Relaxed structures: P63/mmc Pm(0001) on Fm-3m Cu(111)

9 cells of Pm(0001) on 19 of Cu(111), with [2-1-10] along [2-53]; the film is strained by +0.2% and +0.2% in the plane and −0.2% along its normal. The learned potential PET-MAD placed the film on the substrate, for up to three pairs of terminations. DFT then relaxed up to 6 Å on each side of the interface, with the rest of the substrate held and the rest of the film rigid, and the same atoms of each slab alone.

The interface (Cu114Pm36), relaxed in r2SCAN+rVV10:
150
Lattice="-1.262 -10.929 0 8.8338 -6.5574 0 0 0 34.56" pbc="T T F"
Cu 5.048 -14.577 6.607
Cu 7.572 -14.577 6.607
Cu 1.262 -12.391 6.607
Cu 3.787 -12.391 6.607
Cu 6.31 -12.391 6.607
Cu 0.001 -10.205 6.607
Cu 2.525 -10.205 6.607
Cu 5.048 -10.205 6.607
Cu 7.572 -10.205 6.607
Cu 1.263 -8.019 6.607
Cu 3.787 -8.019 6.607
Cu 6.31 -8.019 6.607
Cu 0.001 -5.834 6.607
Cu 2.525 -5.834 6.607
Cu 5.048 -5.834 6.607
Cu 7.572 -5.834 6.607
Cu 1.263 -3.648 6.607
Cu 3.787 -3.648 6.607
Cu 0.001 -1.462 6.607
Cu 7.572 -16.034 8.634
Cu 3.786 -13.849 8.634
Cu 6.31 -13.849 8.634
Cu 0 -11.663 8.634
Cu 2.524 -11.663 8.634
Cu 5.048 -11.663 8.634
Cu 7.572 -11.663 8.634
Cu 1.262 -9.477 8.634
Cu 3.786 -9.477 8.634
Cu 6.31 -9.477 8.634
Cu 0 -7.291 8.634
Cu 2.524 -7.291 8.634
Cu 5.048 -7.291 8.634
Cu 7.572 -7.291 8.634
Cu 1.262 -5.106 8.634
Cu 3.786 -5.106 8.634
Cu 6.31 -5.106 8.634
Cu 0 -2.92 8.634
Cu 2.524 -2.92 8.634
Cu 6.315 -15.298 10.667
Cu 2.529 -13.113 10.667
Cu 5.053 -13.113 10.667
Cu 7.577 -13.113 10.667
Cu -1.257 -10.927 10.667
Cu 1.267 -10.927 10.667
Cu 3.791 -10.927 10.667
Cu 6.315 -10.927 10.667
Cu 0.005 -8.741 10.667
Cu 2.529 -8.741 10.667
Cu 5.053 -8.741 10.667
Cu 7.577 -8.741 10.667
Cu 1.267 -6.555 10.667
Cu 3.791 -6.555 10.667
Cu 6.315 -6.555 10.667
Cu 0.005 -4.369 10.667
Cu 2.529 -4.369 10.667
Cu 5.053 -4.369 10.667
Cu 1.267 -2.184 10.667
Cu 5.055 -14.586 12.72
Cu 7.582 -14.588 12.725
Cu 1.268 -12.399 12.713
Cu 3.794 -12.399 12.727
Cu 6.317 -12.399 12.724
Cu 0.005 -10.213 12.731
Cu 2.529 -10.213 12.716
Cu 5.057 -10.216 12.716
Cu 7.578 -10.213 12.723
Cu 1.271 -8.027 12.722
Cu 3.794 -8.021 12.728
Cu 6.311 -8.028 12.725
Cu 0.008 -5.842 12.725
Cu 2.527 -5.842 12.719
Cu 5.061 -5.845 12.724
Cu 7.582 -5.838 12.721
Cu 1.268 -3.659 12.727
Cu 3.796 -3.654 12.717
Cu 0.01 -1.475 12.718
Cu 3.801 -9.498 14.744
Cu 7.573 -7.297 14.737
Cu 3.787 -5.133 14.739
Cu 7.575 -16.043 14.796
Cu 3.798 -13.868 14.778
Cu 6.296 -13.87 14.754
Cu 0.01 -11.697 14.766
Cu 2.512 -11.682 14.757
Cu 5.061 -11.678 14.779
Cu 7.582 -11.667 14.769
Cu 1.257 -9.483 14.768
Cu 6.298 -9.506 14.766
Cu 0.019 -7.323 14.769
Cu 2.523 -7.296 14.777
Cu 5.051 -7.309 14.806
Cu 1.252 -5.136 14.782
Cu 6.323 -5.123 14.773
Cu 0.007 -2.949 14.78
Cu 2.532 -2.919 14.756
Cu 7.565 -13.158 16.704
Cu 7.53 -8.733 16.74
Cu 2.539 -4.354 16.731
Cu 3.738 -10.964 16.773
Cu 1.245 -10.906 16.837
Cu 2.58 -8.769 16.761
Cu 5.021 -4.446 16.796
Cu 0.024 -0.075 16.79
Cu 6.278 -15.288 16.904
Cu 2.556 -13.151 16.866
Cu 5.068 -13.094 16.89
Cu 6.357 -10.949 16.911
Cu -0.022 -8.765 16.937
Cu 5.054 -8.793 16.908
Cu 1.243 -6.598 16.944
Cu 3.74 -6.565 16.884
Cu 6.356 -6.551 16.863
Cu 0.016 -4.422 16.946
Cu 1.249 -2.233 16.898
Pm 7.263 -16.607 19.395
Pm 4.319 -14.44 19.389
Pm 7.675 -12.961 19.416
Pm 1.36 -12.234 19.377
Pm 4.708 -10.793 19.388
Pm 8.056 -9.321 19.385
Pm 1.78 -8.56 19.405
Pm 5.119 -7.134 19.401
Pm 2.182 -4.923 19.396
Pm 5.601 -12.724 22.303
Pm 2.628 -10.549 22.285
Pm 6.007 -9.087 22.292
Pm -0.319 -8.358 22.306
Pm 3.045 -6.906 22.29
Pm 6.421 -5.436 22.29
Pm 0.122 -4.722 22.289
Pm 3.489 -3.255 22.282
Pm 0.543 -1.095 22.291
Pm 6.344 -14.681 25.277
Pm 3.399 -12.495 25.277
Pm 6.764 -11.038 25.277
Pm 0.455 -10.309 25.277
Pm 3.82 -8.852 25.277
Pm 7.185 -7.395 25.277
Pm 0.875 -6.666 25.277
Pm 4.24 -5.209 25.277
Pm 1.296 -3.023 25.277
Pm 5.5 -12.736 28.118
Pm 2.556 -10.55 28.118
Pm 5.921 -9.093 28.118
Pm -0.389 -8.365 28.118
Pm 2.976 -6.907 28.118
Pm 6.341 -5.45 28.118
Pm 0.032 -4.722 28.118
Pm 3.397 -3.264 28.118
Pm 0.452 -1.079 28.118

The strained slab of P63/mmc Pm(0001) alone (Pm36), relaxed in r2SCAN+rVV10:
36
Lattice="-1.262 -10.929 0 8.8338 -6.5574 0 0 0 22.4" pbc="T T F"
Pm 6.534 -13.85 6.941
Pm 3.635 -11.682 6.938
Pm 6.994 -10.186 6.929
Pm 0.686 -9.458 6.92
Pm 4.01 -8.025 6.936
Pm 7.422 -6.582 6.936
Pm 1.114 -5.852 6.94
Pm 4.473 -4.357 6.926
Pm 1.486 -2.194 6.942
Pm 7.432 -15.847 9.725
Pm 7.854 -12.198 9.74
Pm 1.542 -11.467 9.739
Pm 4.909 -10.02 9.73
Pm 5.327 -6.37 9.737
Pm 2.386 -4.19 9.729
Pm 4.48 -13.658 9.757
Pm 8.265 -8.557 9.758
Pm 1.955 -7.829 9.755
Pm 6.621 -13.922 12.765
Pm 3.676 -11.736 12.765
Pm 7.042 -10.279 12.765
Pm 0.732 -9.55 12.765
Pm 4.097 -8.093 12.765
Pm 7.462 -6.636 12.765
Pm 1.153 -5.907 12.765
Pm 4.518 -4.45 12.765
Pm 1.573 -2.264 12.765
Pm 5.357 -15.62 15.607
Pm 2.412 -13.435 15.607
Pm 5.777 -11.977 15.607
Pm -0.532 -11.249 15.607
Pm 2.833 -9.792 15.607
Pm 6.198 -8.335 15.607
Pm -0.112 -7.606 15.607
Pm 3.254 -6.149 15.607
Pm 0.309 -3.963 15.607
